Relaxed crystal structures

Pd8Si2P (C2/m), relaxed in r2SCAN:
{"group": "C2/m", "cell": {"a": 14.666, "b": 4.023, "c": 5.601, "beta": 107.19}, "sites": [["Pd", "4i", 0.0919, 0, 0.4412], ["Pd", "4i", 0.1646, 0, 0.969], ["Pd", "4i", 0.2914, 0, 0.6836], ["Pd", "4i", 0.4691, 0, 0.2127], ["Si", "4i", 0.3193, 0, 0.2967], ["P", "2a", 0, 0, 0]]}

Pt8Si2P (C2/m), relaxed in r2SCAN:
{"group": "C2/m", "cell": {"a": 16.539, "b": 3.729, "c": 5.474, "beta": 103.07}, "sites": [["Pt", "4i", 0.0998, 0, 0.4116], ["Pt", "4i", 0.1484, 0, 0.9579], ["Pt", "4i", 0.2763, 0, 0.6944], ["Pt", "4i", 0.4733, 0, 0.2425], ["Si", "4i", 0.3247, 0, 0.306], ["P", "2a", 0, 0, 0]]}

Pd8As2P (C2/m), relaxed in r2SCAN:
{"group": "C2/m", "cell": {"a": 14.672, "b": 4.096, "c": 5.911, "beta": 110.57}, "sites": [["Pd", "4i", 0.0862, 0, 0.4274], ["Pd", "4i", 0.1674, 0, 0.9635], ["Pd", "4i", 0.2976, 0, 0.6909], ["Pd", "4i", 0.4667, 0, 0.1864], ["As", "4i", 0.3246, 0, 0.3132], ["P", "2a", 0, 0, 0]]}

Pd8Ge2P (C2/m), relaxed in r2SCAN:
{"group": "C2/m", "cell": {"a": 14.897, "b": 4.111, "c": 5.59, "beta": 107.29}, "sites": [["Pd", "4i", 0.0925, 0, 0.4296], ["Pd", "4i", 0.1569, 0, 0.9647], ["Pd", "4i", 0.2908, 0, 0.6939], ["Pd", "4i", 0.4741, 0, 0.2165], ["Ge", "4i", 0.3197, 0, 0.2934], ["P", "2a", 0, 0, 0]]}

Pd8Ga2P (C2/m), relaxed in r2SCAN:
{"group": "C2/m", "cell": {"a": 15.275, "b": 4.101, "c": 5.444, "beta": 106.76}, "sites": [["Pd", "4i", 0.098, 0, 0.4262], ["Pd", "4i", 0.149, 0, 0.9612], ["Pd", "4i", 0.2861, 0, 0.6983], ["Pd", "4i", 0.4775, 0, 0.2286], ["Ga", "4i", 0.3173, 0, 0.2773], ["P", "2a", 0, 0, 0]]}

Pd8Zn2P (C2/m), relaxed in r2SCAN:
{"group": "C2/m", "cell": {"a": 15.309, "b": 4.124, "c": 5.391, "beta": 107.15}, "sites": [["Pd", "4i", 0.1002, 0, 0.4275], ["Pd", "4i", 0.1459, 0, 0.9623], ["Pd", "4i", 0.285, 0, 0.7029], ["Pd", "4i", 0.4809, 0, 0.234], ["Zn", "4i", 0.3168, 0, 0.2687], ["P", "2a", 0, 0, 0]]}
